Relaxed structures from a DFT study of the bcc W(110) / 7 O atoms per nm² / bcc W(110) junction

They can include metastable forms and reference structures, such as a clean host or a free molecule. Learned potentials proposed many of the starting structures, and made any amorphous part.

The stack (O4W78), relaxed in r2SCAN under constraints:
82
Lattice="7.7624 0 0 2.5875 7.3185 0 0 0 34" pbc="T T F"
W 3.881 0 6.5
W 1.294 0.915 6.5
W 6.469 1.83 6.5
W 3.881 2.744 6.5
W 1.294 3.659 6.5
W 6.469 4.574 6.5
W 3.881 5.489 6.5
W 9.056 6.404 6.5
W 0 0 8.741
W 5.175 0.915 8.741
W 2.587 1.83 8.741
W 7.762 2.744 8.741
W 5.175 3.659 8.741
W 2.587 4.574 8.741
W 7.762 5.489 8.741
W 5.175 6.404 8.741
W 3.881 0.004 11.004
W 1.295 0.911 11.004
W 6.454 1.818 10.983
W 3.877 2.734 10.992
W 1.304 3.655 10.961
W 6.459 4.579 10.961
W 3.886 5.5 10.992
W 9.072 6.415 10.983
W 7.738 2.77 13.157
W 5.178 3.669 13.192
W 2.585 4.564 13.192
W 7.788 5.464 13.157
W 0.039 0.029 13.254
W 5.137 0.886 13.254
W 2.531 1.819 13.256
W 5.233 6.415 13.256
O 0.244 0.176 15.418
O 4.933 0.739 15.418
O 2.337 1.736 15.418
W 6.625 1.972 15.422
W 4.042 2.773 15.422
W 1.276 3.589 15.422
W 6.488 4.644 15.422
W 3.722 5.461 15.422
W 8.902 6.261 15.422
O 5.427 6.497 15.418
W 0.04 0.028 17.581
W 5.138 0.887 17.581
W 2.536 1.815 17.577
W 5.179 3.67 17.644
W 2.586 4.563 17.644
W 5.229 6.418 17.577
W 7.742 2.768 17.68
W 7.785 5.465 17.68
W 3.883 0.004 19.838
W 1.295 0.911 19.838
W 3.879 2.734 19.848
W 3.887 5.499 19.848
W 6.456 1.819 19.857
W 1.306 3.653 19.88
W 6.46 4.58 19.88
W 9.073 6.415 19.857
W 0.003 0.002 22.093
W 5.176 0.913 22.093
W 2.592 1.825 22.094
W 7.767 2.741 22.094
W 5.176 3.66 22.093
W 2.591 4.574 22.093
W 7.762 5.492 22.094
W 5.175 6.409 22.094
W 3.884 0 24.338
W 1.296 0.915 24.338
W 6.471 1.83 24.338
W 3.884 2.745 24.338
W 1.296 3.659 24.338
W 6.471 4.574 24.338
W 3.884 5.489 24.338
W 9.058 6.404 24.338
W 0.002 0 26.579
W 5.177 0.915 26.579
W 2.59 1.83 26.579
W 7.765 2.745 26.579
W 5.177 3.659 26.579
W 2.59 4.574 26.579
W 7.765 5.489 26.579
W 5.177 6.404 26.579

The stack (O4W78), relaxed in r2SCAN under constraints:
82
Lattice="7.7624 0 0 2.5875 7.3185 0 0 0 34" pbc="T T F"
W 3.881 0 6.5
W 1.294 0.915 6.5
W 6.469 1.83 6.5
W 3.881 2.744 6.5
W 1.294 3.659 6.5
W 6.469 4.574 6.5
W 3.881 5.489 6.5
W 9.056 6.404 6.5
W 0 0 8.741
W 5.175 0.915 8.741
W 2.587 1.83 8.741
W 7.762 2.744 8.741
W 5.175 3.659 8.741
W 2.587 4.574 8.741
W 7.762 5.489 8.741
W 5.175 6.404 8.741
W 3.867 0.007 10.987
W 1.298 0.929 11.014
W 6.459 1.835 10.988
W 3.876 2.759 11
W 1.297 3.646 10.97
W 6.453 4.579 10.98
W 3.888 5.511 11.001
W 9.066 6.403 10.954
W 5.184 0.87 13.144
W 7.77 5.441 13.109
W 7.754 0.047 13.244
W 7.737 2.778 13.242
W 2.542 4.643 13.195
W 2.584 1.928 13.291
W 5.118 3.691 13.285
W 5.137 6.46 13.307
O 4.401 2.14 14.492
O 6.937 6.681 14.539
W 9.011 3.719 15.445
W 1.233 0.947 15.464
W 6.353 2 15.47
W 6.439 4.775 15.489
W 3.732 5.493 15.45
W 8.923 6.549 15.49
O 3.188 0.808 16.44
O 3.235 3.577 16.397
W 5.002 1.021 17.637
W 5.036 3.801 17.622
W 5.056 6.576 17.643
W 7.614 0.174 17.69
W 7.596 2.903 17.688
W 7.63 5.628 17.737
W 2.403 2.08 17.785
W 2.402 4.828 17.821
W 3.708 0.191 19.932
W 1.124 1.115 19.949
W 6.284 2.021 19.923
W 3.716 2.945 19.948
W 6.282 4.758 19.935
W 8.867 3.866 19.983
W 3.719 5.691 19.956
W 8.874 6.622 19.965
W 7.584 0.211 22.186
W 4.996 1.125 22.186
W 2.411 2.038 22.188
W 7.58 2.952 22.19
W 5 3.866 22.187
W 2.408 4.785 22.192
W 7.579 5.702 22.191
W 5.002 6.612 22.189
W 3.699 0.212 24.433
W 1.112 1.127 24.433
W 6.287 2.042 24.433
W 3.699 2.957 24.433
W 8.874 3.872 24.433
W 6.287 4.786 24.433
W 3.699 5.701 24.433
W 8.874 6.616 24.433
W 7.581 0.212 26.674
W 4.993 1.127 26.674
W 2.406 2.042 26.674
W 7.581 2.957 26.674
W 4.993 3.872 26.674
W 2.406 4.786 26.674
W 7.581 5.701 26.674
W 4.993 6.616 26.674

The stack (O4W78), relaxed in r2SCAN under constraints:
82
Lattice="7.7624 0 0 2.5875 7.3185 0 0 0 34" pbc="T T F"
W 3.881 0 6.5
W 1.294 0.915 6.5
W 6.469 1.83 6.5
W 3.881 2.744 6.5
W 1.294 3.659 6.5
W 6.469 4.574 6.5
W 3.881 5.489 6.5
W 9.056 6.404 6.5
W 0 0 8.741
W 5.175 0.915 8.741
W 2.587 1.83 8.741
W 7.762 2.744 8.741
W 5.175 3.659 8.741
W 2.587 4.574 8.741
W 7.762 5.489 8.741
W 5.175 6.404 8.741
W 1.289 0.912 10.986
W 6.479 1.83 10.981
W 3.881 2.744 10.973
W 9.05 3.658 10.983
W 6.478 4.58 10.996
W 3.884 5.498 10.982
W 9.054 6.402 10.998
W 6.465 7.314 10.984
W 5.153 0.931 13.175
W 2.581 1.826 13.216
W 7.764 2.744 13.226
W 5.178 3.663 13.203
W 2.596 4.547 13.174
W 5.175 6.406 13.226
W 7.8 5.516 13.264
W 10.324 7.301 13.264
O 10.132 7.164 15.344
W 6.45 1.747 15.412
W 3.897 2.754 15.434
W 6.341 4.483 15.447
W 3.797 5.501 15.411
W 3.954 0.008 15.455
W 1.416 0.999 15.497
W 1.326 3.727 15.457
O 8.028 5.673 15.482
O 1.042 0.74 17.627
W 7.654 5.414 17.611
W 5.273 0.912 17.697
W 2.729 1.93 17.661
W 7.744 2.686 17.651
W 5.173 3.659 17.675
W 2.62 4.666 17.697
W 5.116 6.405 17.653
O 9.288 6.567 17.764
W 1.27 0.897 19.845
W 9.096 6.431 19.844
W 3.895 0.007 19.883
W 6.474 1.865 19.934
W 3.892 2.75 19.905
W 1.306 3.669 19.883
W 6.489 4.587 19.892
W 3.917 5.481 19.934
W 0.017 0.011 22.11
W 5.186 0.915 22.127
W 2.592 1.833 22.113
W 7.782 2.755 22.126
W 5.189 3.669 22.136
W 2.591 4.583 22.127
W 7.781 5.501 22.122
W 5.192 6.418 22.125
W 3.895 0.01 24.367
W 1.308 0.924 24.367
W 6.483 1.839 24.367
W 3.895 2.754 24.367
W 1.308 3.669 24.367
W 6.483 4.584 24.367
W 3.895 5.498 24.367
W 9.07 6.413 24.367
W 0.014 0.01 26.608
W 5.189 0.924 26.608
W 2.601 1.839 26.608
W 7.776 2.754 26.608
W 5.189 3.669 26.608
W 2.601 4.584 26.608
W 7.776 5.498 26.608
W 5.189 6.413 26.608

The stack (O4W79), relaxed in r2SCAN under constraints:
83
Lattice="7.7624 0 0 2.5875 7.3185 0 0 0 34" pbc="T T F"
W 3.881 0 6.5
W 1.294 0.915 6.5
W 6.469 1.83 6.5
W 3.881 2.744 6.5
W 1.294 3.659 6.5
W 6.469 4.574 6.5
W 3.881 5.489 6.5
W 9.056 6.404 6.5
W 0 0 8.741
W 5.175 0.915 8.741
W 2.587 1.83 8.741
W 7.762 2.744 8.741
W 5.175 3.659 8.741
W 2.587 4.574 8.741
W 7.762 5.489 8.741
W 5.175 6.404 8.741
W 1.298 0.913 10.984
W 6.471 1.827 10.982
W 3.882 2.747 10.987
W 1.297 3.656 10.984
W 6.466 4.574 10.988
W 3.884 5.486 10.989
W 9.056 6.399 10.985
W 6.469 7.315 10.983
W 5.157 0.914 13.204
W 2.594 1.814 13.237
W 7.77 2.761 13.206
W 5.189 3.64 13.217
W 2.606 4.56 13.242
W 7.773 5.478 13.236
W 5.184 6.384 13.241
W 2.593 7.309 13.228
W 1.244 1.012 15.395
W 6.448 1.86 15.401
W 8.979 6.481 15.396
W 3.941 2.642 15.527
W 1.355 3.623 15.525
W 6.543 4.483 15.527
W 3.999 5.323 15.46
W 6.483 7.247 15.527
O 2.263 5.333 16.611
O 4.572 6.97 16.617
O 7.323 0.619 16.814
W 5.399 0.644 17.864
W 2.816 1.621 17.877
W 7.935 2.44 17.864
W 5.363 3.384 17.861
W 7.875 5.202 17.877
W 2.837 4.169 18.089
W 5.464 6.02 18.088
O 3.331 6.262 18.87
W 1.485 0.572 20.097
W 6.685 1.515 20.148
W 9.303 6.103 20.095
W 4.121 2.356 20.183
W 1.517 3.299 20.17
W 6.745 4.21 20.186
W 6.726 6.981 20.171
W 4.191 5.043 20.298
W 5.436 0.539 22.407
W 2.831 1.453 22.39
W 8.02 2.367 22.409
W 5.445 3.268 22.432
W 2.836 4.196 22.42
W 8.027 5.125 22.392
W 5.44 6.037 22.42
W 2.842 6.947 22.395
W 1.555 0.535 24.654
W 6.73 1.45 24.654
W 4.142 2.365 24.654
W 1.555 3.28 24.654
W 6.73 4.195 24.654
W 4.142 5.109 24.654
W 9.317 6.024 24.654
W 6.73 6.939 24.654
W 5.436 0.535 26.895
W 2.849 1.45 26.895
W 8.024 2.365 26.895
W 5.436 3.28 26.895
W 2.849 4.195 26.895
W 8.024 5.109 26.895
W 5.436 6.024 26.895
W 2.849 6.939 26.895

The stack (O4W78), relaxed in r2SCAN under constraints:
82
Lattice="7.7624 0 0 2.5875 7.3185 0 0 0 34" pbc="T T F"
W 3.881 0 6.5
W 1.294 0.915 6.5
W 6.469 1.83 6.5
W 3.881 2.744 6.5
W 1.294 3.659 6.5
W 6.469 4.574 6.5
W 3.881 5.489 6.5
W 9.056 6.404 6.5
W 0 0 8.741
W 5.175 0.915 8.741
W 2.587 1.83 8.741
W 7.762 2.744 8.741
W 5.175 3.659 8.741
W 2.587 4.574 8.741
W 7.762 5.489 8.741
W 5.175 6.404 8.741
W 3.882 0.03 11.007
W 1.314 0.91 10.951
W 6.454 1.837 10.983
W 3.886 2.763 11.02
W 1.294 3.659 10.984
W 6.462 4.595 11.003
W 3.884 5.482 10.977
W 9.037 6.406 10.984
W 7.785 2.668 13.103
W 2.606 7.28 13.108
W 2.545 4.607 13.249
W 7.694 5.502 13.223
W 5.114 6.471 13.246
W 5.135 0.955 13.304
W 2.591 1.885 13.268
W 5.158 3.755 13.301
O 6.938 3.882 14.408
O 6.949 1.204 14.553
W 3.735 0.031 15.514
W 1.21 1.119 15.527
W 3.834 2.859 15.518
W 8.871 3.861 15.478
W 3.789 5.609 15.49
W 9.118 6.749 15.506
O 7.504 5.614 15.783
O 5.776 2.662 16.487
W 5.05 1.111 17.699
W 2.435 2.017 17.711
W 7.555 2.875 17.707
W 2.425 4.747 17.723
W 7.645 0.16 17.774
W 4.975 3.934 17.846
W 7.599 5.679 17.777
W 5.004 6.586 17.779
W 3.733 0.21 19.991
W 1.144 1.132 19.992
W 6.315 2.027 19.987
W 3.727 2.953 19.982
W 8.895 3.853 19.974
W 6.315 4.779 20.006
W 3.711 5.708 20.022
W 8.899 6.603 19.997
W 7.602 0.213 22.235
W 5.016 1.124 22.227
W 2.426 2.036 22.232
W 7.603 2.953 22.229
W 5.013 3.866 22.231
W 2.425 4.78 22.229
W 7.604 5.696 22.233
W 5.015 6.613 22.23
W 3.723 0.213 24.476
W 1.136 1.128 24.476
W 6.311 2.043 24.476
W 3.723 2.957 24.476
W 8.898 3.872 24.476
W 6.311 4.787 24.476
W 3.723 5.702 24.476
W 8.898 6.617 24.476
W 7.604 0.213 26.716
W 5.017 1.128 26.716
W 2.429 2.043 26.716
W 7.604 2.957 26.716
W 5.017 3.872 26.716
W 2.429 4.787 26.716
W 7.604 5.702 26.716
W 5.017 6.617 26.716

The stack (O4W79), relaxed in r2SCAN under constraints:
83
Lattice="7.7624 0 0 2.5875 7.3185 0 0 0 34" pbc="T T F"
W 3.881 0 6.5
W 1.294 0.915 6.5
W 6.469 1.83 6.5
W 3.881 2.744 6.5
W 1.294 3.659 6.5
W 6.469 4.574 6.5
W 3.881 5.489 6.5
W 9.056 6.404 6.5
W 0 0 8.741
W 5.175 0.915 8.741
W 2.587 1.83 8.741
W 7.762 2.744 8.741
W 5.175 3.659 8.741
W 2.587 4.574 8.741
W 7.762 5.489 8.741
W 5.175 6.404 8.741
W 1.29 0.893 11.002
W 6.466 1.827 10.977
W 3.867 2.741 10.979
W 1.309 3.652 10.983
W 6.457 4.604 10.953
W 3.878 5.49 11.003
W 9.068 6.399 11.014
W 6.467 7.312 10.991
W 7.727 2.849 13.072
W 5.146 0.967 13.158
W 2.607 1.781 13.245
W 5.174 3.655 13.206
W 7.799 5.425 13.222
W 2.605 4.58 13.255
W 5.218 6.373 13.265
W 2.569 7.246 13.332
O 0.69 1.678 14.495
O 6.216 0.443 14.793
W 3.881 2.71 15.362
W 6.575 4.519 15.401
W 6.716 7.136 15.528
W 4.069 5.309 15.601
W 1.423 3.482 15.681
W 1.668 0.594 15.836
W 9.329 6.102 15.802
O 7.085 2.848 16.401
O 4.851 1.62 16.705
W 5.569 3.373 17.855
W 2.922 4.252 17.931
W 5.531 6.043 17.937
W 2.945 1.526 17.95
W 8.167 2.343 18.038
W 8.099 5.197 17.97
W 2.961 6.969 17.989
W 5.588 0.453 18.13
W 1.685 0.563 20.221
W 6.847 1.476 20.22
W 4.259 2.411 20.195
W 1.669 3.312 20.209
W 6.829 4.224 20.184
W 4.259 5.132 20.195
W 9.444 6.018 20.249
W 6.829 6.971 20.214
W 2.964 1.477 22.45
W 5.553 3.304 22.442
W 8.135 5.135 22.449
W 5.549 0.559 22.455
W 8.139 2.393 22.451
W 2.97 4.214 22.454
W 5.545 6.043 22.451
W 2.965 6.963 22.453
W 1.67 0.558 24.696
W 6.845 1.473 24.696
W 4.257 2.388 24.696
W 1.67 3.303 24.696
W 6.845 4.218 24.696
W 4.257 5.133 24.696
W 9.432 6.047 24.696
W 6.845 6.962 24.696
W 5.551 0.558 26.937
W 2.963 1.473 26.937
W 8.138 2.388 26.937
W 5.551 3.303 26.937
W 2.963 4.218 26.937
W 8.138 5.133 26.937
W 5.551 6.047 26.937
W 2.963 6.962 26.937

The stack (O4W77), relaxed in r2SCAN under constraints:
81
Lattice="7.7624 0 0 2.5875 7.3185 0 0 0 34" pbc="T T F"
W 3.881 0 6.5
W 1.294 0.915 6.5
W 6.469 1.83 6.5
W 3.881 2.744 6.5
W 1.294 3.659 6.5
W 6.469 4.574 6.5
W 3.881 5.489 6.5
W 9.056 6.404 6.5
W 0 0 8.741
W 5.175 0.915 8.741
W 2.587 1.83 8.741
W 7.762 2.744 8.741
W 5.175 3.659 8.741
W 2.587 4.574 8.741
W 7.762 5.489 8.741
W 5.175 6.404 8.741
W 1.29 0.912 10.983
W 6.468 1.822 10.985
W 3.88 2.74 10.987
W 9.054 3.659 10.982
W 6.467 4.573 10.986
W 3.876 5.491 10.988
W 9.054 6.405 10.986
W 6.465 7.317 10.985
W 7.759 0.007 13.24
W 5.169 0.906 13.241
W 2.572 1.827 13.218
W 7.761 2.732 13.228
W 5.187 3.65 13.194
W 2.589 4.589 13.217
W 7.771 5.499 13.219
W 5.182 6.415 13.225
W 3.869 2.766 15.395
W 9.059 3.681 15.434
W 6.462 4.561 15.424
W 3.938 5.48 15.425
W 3.858 0.019 15.491
W 1.236 0.878 15.508
W 6.392 1.805 15.496
W 9.105 6.409 15.5
O 3.85 0.034 17.633
O 1.018 0.82 17.635
O 6.193 1.739 17.634
W 2.748 1.936 17.631
W 7.948 2.775 17.632
W 5.229 3.623 17.631
W 2.664 4.643 17.631
W 7.438 5.616 17.631
O 9.249 6.435 17.635
W 3.857 0.017 19.777
W 1.233 0.879 19.764
W 6.388 1.806 19.773
W 9.058 3.678 19.834
W 6.463 4.559 19.844
W 3.938 5.477 19.844
W 9.109 6.406 19.771
W 3.866 2.767 19.873
W 7.759 0.005 22.023
W 5.171 0.906 22.022
W 2.571 1.825 22.046
W 7.761 2.733 22.035
W 2.59 4.588 22.048
W 7.771 5.499 22.044
W 5.185 6.416 22.04
W 5.186 3.65 22.069
W 1.292 0.912 24.284
W 6.467 1.827 24.284
W 3.879 2.742 24.284
W 9.054 3.657 24.284
W 6.467 4.572 24.284
W 3.879 5.487 24.284
W 9.054 6.401 24.284
W 6.467 7.316 24.284
W 5.173 0.912 26.525
W 2.586 1.827 26.525
W 7.761 2.742 26.525
W 5.173 3.657 26.525
W 2.586 4.572 26.525
W 7.761 5.487 26.525
W 5.173 6.401 26.525
W 10.348 7.316 26.525

The stack (O4W78), relaxed in r2SCAN under constraints:
82
Lattice="7.7624 0 0 2.5875 7.3185 0 0 0 34" pbc="T T F"
W 3.881 0 6.5
W 1.294 0.915 6.5
W 6.469 1.83 6.5
W 3.881 2.744 6.5
W 1.294 3.659 6.5
W 6.469 4.574 6.5
W 3.881 5.489 6.5
W 9.056 6.404 6.5
W 0 0 8.741
W 5.175 0.915 8.741
W 2.587 1.83 8.741
W 7.762 2.744 8.741
W 5.175 3.659 8.741
W 2.587 4.574 8.741
W 7.762 5.489 8.741
W 5.175 6.404 8.741
W 3.891 0.002 10.999
W 1.294 0.913 10.981
W 6.469 1.828 10.988
W 3.876 2.742 10.978
W 9.051 3.651 10.999
W 6.472 4.578 10.977
W 3.879 5.491 10.977
W 9.057 6.402 10.98
W 7.754 0.011 13.218
W 5.187 0.897 13.24
W 2.588 1.811 13.242
W 7.774 2.728 13.24
W 5.186 3.644 13.211
W 2.583 4.579 13.194
W 7.779 5.483 13.242
W 5.172 6.408 13.196
W 3.871 2.767 15.357
W 6.45 4.59 15.36
W 3.883 5.487 15.406
W 1.289 0.816 15.495
W 1.361 3.635 15.476
W 9.148 6.374 15.499
W 6.471 7.246 15.475
O 7.159 0.855 16.638
O 4.578 1.499 16.691
O 7.412 3.5 16.692
O 4.83 4.144 16.745
W 2.866 1.364 17.907
W 2.938 4.182 17.888
W 8.106 5.071 17.908
W 5.429 5.943 17.885
W 5.54 0.408 18.023
W 8.119 2.232 18.026
W 2.932 6.83 17.978
W 4.215 2.27 20.143
W 1.639 3.188 20.141
W 6.802 4.102 20.143
W 6.798 6.834 20.141
W 1.644 0.419 20.189
W 6.804 1.354 20.173
W 4.236 4.988 20.166
W 9.405 5.909 20.188
W 5.517 0.421 22.406
W 2.939 1.347 22.385
W 8.113 2.257 22.405
W 5.52 3.17 22.395
W 2.933 4.086 22.402
W 8.099 4.997 22.385
W 5.52 5.915 22.403
W 2.935 6.826 22.406
W 1.64 0.425 24.642
W 6.815 1.339 24.642
W 4.227 2.254 24.642
W 1.64 3.169 24.642
W 6.815 4.084 24.642
W 4.227 4.999 24.642
W 9.402 5.913 24.642
W 6.815 6.828 24.642
W 5.521 0.425 26.883
W 2.933 1.339 26.883
W 8.108 2.254 26.883
W 5.521 3.169 26.883
W 2.933 4.084 26.883
W 8.108 4.999 26.883
W 5.521 5.913 26.883
W 2.933 6.828 26.883

The stack (O4W78), relaxed in r2SCAN under constraints:
82
Lattice="7.7624 0 0 2.5875 7.3185 0 0 0 34" pbc="T T F"
W 3.881 0 6.5
W 1.294 0.915 6.5
W 6.469 1.83 6.5
W 3.881 2.744 6.5
W 1.294 3.659 6.5
W 6.469 4.574 6.5
W 3.881 5.489 6.5
W 9.056 6.404 6.5
W 0 0 8.741
W 5.175 0.915 8.741
W 2.587 1.83 8.741
W 7.762 2.744 8.741
W 5.175 3.659 8.741
W 2.587 4.574 8.741
W 7.762 5.489 8.741
W 5.175 6.404 8.741
W 3.893 0.007 10.994
W 1.295 0.918 10.984
W 6.469 1.831 10.994
W 3.875 2.74 10.981
W 9.046 3.651 10.994
W 6.475 4.579 10.981
W 3.882 5.489 10.967
W 9.053 6.403 10.983
W 5.208 0.945 13.245
W 2.574 1.817 13.239
W 7.724 2.724 13.244
W 5.159 3.683 13.168
W 2.581 4.567 13.211
W 7.78 5.497 13.239
W 5.185 6.408 13.211
W 2.612 7.285 13.181
O 5.372 1.121 15.356
O 7.504 2.628 15.356
W 3.956 2.725 15.446
W 6.461 4.496 15.446
W 3.909 5.451 15.402
W 1.217 0.867 15.526
W 1.441 3.753 15.472
W 9.129 6.465 15.525
W 6.334 7.211 15.473
O 7.286 0.674 16.801
W 5.332 0.861 17.63
W 7.761 2.579 17.628
W 7.727 5.41 17.648
W 2.674 1.836 17.65
W 5.181 3.651 17.712
W 2.607 4.6 17.664
W 5.145 6.395 17.663
O 3.143 6.533 18.599
W 1.312 0.851 19.835
W 9.109 6.366 19.835
W 6.498 1.789 19.908
W 3.925 2.662 19.904
W 1.325 3.58 19.871
W 6.532 4.505 19.904
W 6.533 7.262 19.871
W 3.987 5.341 20.028
W 5.232 0.824 22.133
W 2.636 1.739 22.118
W 7.828 2.659 22.132
W 2.643 4.484 22.137
W 7.832 5.413 22.12
W 5.242 6.321 22.138
W 2.643 7.239 22.125
W 5.249 3.555 22.162
W 1.358 0.824 24.378
W 6.533 1.739 24.378
W 3.946 2.654 24.378
W 1.358 3.568 24.378
W 6.533 4.483 24.378
W 3.946 5.398 24.378
W 9.121 6.313 24.378
W 6.533 7.228 24.378
W 5.239 0.824 26.619
W 2.652 1.739 26.619
W 7.827 2.654 26.619
W 5.239 3.568 26.619
W 2.652 4.483 26.619
W 7.827 5.398 26.619
W 5.239 6.313 26.619
W 2.652 7.228 26.619

The stack (O4W78), relaxed in r2SCAN under constraints:
82
Lattice="7.7624 0 0 2.5875 7.3185 0 0 0 34" pbc="T T F"
W 3.881 0 6.5
W 1.294 0.915 6.5
W 6.469 1.83 6.5
W 3.881 2.744 6.5
W 1.294 3.659 6.5
W 6.469 4.574 6.5
W 3.881 5.489 6.5
W 9.056 6.404 6.5
W 0 0 8.741
W 5.175 0.915 8.741
W 2.587 1.83 8.741
W 7.762 2.744 8.741
W 5.175 3.659 8.741
W 2.587 4.574 8.741
W 7.762 5.489 8.741
W 5.175 6.404 8.741
W 1.289 0.909 10.993
W 6.466 1.833 10.98
W 3.881 2.741 10.986
W 1.293 3.658 10.974
W 6.469 4.581 10.993
W 3.887 5.486 10.981
W 9.054 6.401 10.986
W 6.468 7.316 10.985
W 5.182 0.886 13.225
W 2.599 1.823 13.223
W 7.762 2.766 13.187
W 5.179 3.657 13.213
W 2.587 4.579 13.203
W 5.173 6.387 13.24
W 2.592 7.309 13.228
W 7.775 5.494 13.253
W 1.212 1.058 15.374
W 6.446 1.848 15.377
W 3.872 5.381 15.449
W 3.935 2.685 15.476
W 1.355 3.707 15.456
W 6.519 4.505 15.471
W 6.539 7.226 15.531
O 1.989 5.45 16.481
O 4.63 7.039 16.518
O 7.43 0.762 16.815
W 5.475 0.707 17.722
W 8.01 5.294 17.715
W 2.861 1.705 17.797
W 7.988 2.523 17.792
W 5.414 3.462 17.803
W 2.862 4.299 17.907
W 5.516 6.09 17.968
O 3.402 6.343 18.739
W 1.552 0.659 19.995
W 9.373 6.18 19.985
W 6.75 1.598 20.059
W 4.179 2.443 20.06
W 1.579 3.397 20.061
W 6.808 4.302 20.076
W 6.799 7.049 20.054
W 4.241 5.13 20.187
W 5.496 0.625 22.297
W 2.896 1.535 22.281
W 8.084 2.453 22.301
W 5.508 3.354 22.327
W 2.901 4.278 22.308
W 8.09 5.212 22.286
W 5.503 6.12 22.31
W 2.903 7.031 22.29
W 1.618 0.619 24.546
W 6.793 1.534 24.546
W 4.205 2.449 24.546
W 1.618 3.364 24.546
W 6.793 4.279 24.546
W 4.205 5.193 24.546
W 9.38 6.108 24.546
W 6.793 7.023 24.546
W 5.499 0.619 26.786
W 2.911 1.534 26.786
W 8.086 2.449 26.786
W 5.499 3.364 26.786
W 2.911 4.279 26.786
W 8.086 5.193 26.786
W 5.499 6.108 26.786
W 2.911 7.023 26.786

The stack (O4W78), relaxed in r2SCAN under constraints:
82
Lattice="7.7624 0 0 2.5875 7.3185 0 0 0 34" pbc="T T F"
W 3.881 0 6.5
W 1.294 0.915 6.5
W 6.469 1.83 6.5
W 3.881 2.744 6.5
W 1.294 3.659 6.5
W 6.469 4.574 6.5
W 3.881 5.489 6.5
W 9.056 6.404 6.5
W 0 0 8.741
W 5.175 0.915 8.741
W 2.587 1.83 8.741
W 7.762 2.744 8.741
W 5.175 3.659 8.741
W 2.587 4.574 8.741
W 7.762 5.489 8.741
W 5.175 6.404 8.741
W 1.309 0.895 10.944
W 3.89 0.002 10.989
W 6.472 1.835 10.985
W 3.885 2.754 10.983
W 9.061 3.676 10.976
W 6.463 4.595 10.999
W 3.866 5.493 11.002
W 9.033 6.409 11.009
W 7.841 2.66 13.068
W 7.77 0.03 13.227
W 5.16 0.933 13.244
W 2.594 1.859 13.184
W 2.572 4.6 13.241
W 5.128 6.464 13.224
W 5.133 3.698 13.264
W 7.725 5.46 13.346
O 6.838 3.775 14.325
W 3.842 0.036 15.476
W 1.324 1.07 15.484
W 6.4 1.985 15.469
W 3.745 2.803 15.467
W 3.908 5.547 15.468
O 7.556 5.672 15.492
W 9.27 6.606 15.484
O 1.756 2.977 16.405
O 6.867 3.742 16.652
W 7.706 5.481 17.628
W 5.197 0.907 17.732
W 5.158 3.668 17.707
W 2.566 4.567 17.665
W 5.14 6.404 17.75
W 2.663 1.75 17.845
W 2.612 7.302 17.751
W 7.864 2.625 17.899
W 1.337 0.841 20.041
W 6.503 1.781 20.004
W 3.916 2.702 20.003
W 1.335 3.623 19.992
W 6.49 4.535 19.976
W 3.891 5.439 19.978
W 9.063 6.343 19.96
W 6.509 7.258 20
W 5.21 0.854 22.235
W 2.626 1.772 22.238
W 7.799 2.69 22.239
W 5.211 3.605 22.235
W 2.623 4.523 22.232
W 7.8 5.433 22.23
W 5.216 6.339 22.234
W 2.62 7.26 22.238
W 1.333 0.857 24.48
W 6.507 1.772 24.48
W 3.92 2.686 24.48
W 1.333 3.601 24.48
W 6.507 4.516 24.48
W 3.92 5.431 24.48
W 9.095 6.346 24.48
W 6.507 7.26 24.48
W 5.214 0.857 26.72
W 2.626 1.772 26.72
W 7.801 2.686 26.72
W 5.214 3.601 26.72
W 2.626 4.516 26.72
W 7.801 5.431 26.72
W 5.214 6.346 26.72
W 2.626 7.26 26.72

The stack (O4W77), relaxed in r2SCAN under constraints:
81
Lattice="7.7624 0 0 2.5875 7.3185 0 0 0 34" pbc="T T F"
W 3.881 0 6.5
W 1.294 0.915 6.5
W 6.469 1.83 6.5
W 3.881 2.744 6.5
W 1.294 3.659 6.5
W 6.469 4.574 6.5
W 3.881 5.489 6.5
W 9.056 6.404 6.5
W 0 0 8.741
W 5.175 0.915 8.741
W 2.587 1.83 8.741
W 7.762 2.744 8.741
W 5.175 3.659 8.741
W 2.587 4.574 8.741
W 7.762 5.489 8.741
W 5.175 6.404 8.741
W 3.879 0.006 11.007
W 1.311 0.915 10.984
W 6.454 1.83 10.994
W 3.888 2.739 11.007
W 9.044 3.641 10.967
W 6.452 4.568 10.976
W 3.896 5.49 10.977
W 9.045 6.42 10.958
W 2.547 4.6 13.14
W 7.755 0 13.163
W 2.633 1.882 13.247
W 7.744 2.718 13.204
W 7.77 5.474 13.155
W 5.215 6.44 13.24
W 5.162 3.64 13.273
W 5.188 0.911 13.356
W 1.153 0.766 15.377
O 5.198 0.872 15.374
O 2.753 2.007 15.375
W 1.32 3.572 15.379
O 4.91 3.617 15.374
W 6.677 4.617 15.378
W 3.678 5.369 15.377
W 8.938 6.467 15.377
O 5.311 6.71 15.375
W 5.184 0.914 17.379
W 2.633 1.878 17.5
W 7.738 2.715 17.546
W 5.164 3.639 17.471
W 5.215 6.441 17.511
W 7.751 0.001 17.587
W 2.547 4.597 17.612
W 7.77 5.477 17.594
W 3.88 0.007 19.75
W 3.888 2.739 19.749
W 1.309 0.914 19.772
W 6.457 1.832 19.761
W 9.046 3.642 19.787
W 6.452 4.568 19.779
W 3.897 5.49 19.777
W 9.044 6.42 19.798
W 0.001 -0.001 22.008
W 5.173 0.922 22.008
W 2.592 1.83 22.006
W 7.762 2.742 22.004
W 5.174 3.659 22.009
W 2.59 4.572 22.01
W 7.76 5.49 22.006
W 5.18 6.407 22.007
W 3.88 -0.001 24.253
W 1.293 0.914 24.253
W 6.468 1.829 24.253
W 3.88 2.744 24.253
W 1.293 3.659 24.253
W 6.468 4.574 24.253
W 3.88 5.488 24.253
W 9.055 6.403 24.253
W -0.001 0 26.493
W 5.174 0.914 26.493
W 2.587 1.829 26.493
W 7.761 2.744 26.493
W 5.174 3.659 26.493
W 2.587 4.574 26.493
W 7.761 5.488 26.493
W 5.174 6.403 26.493
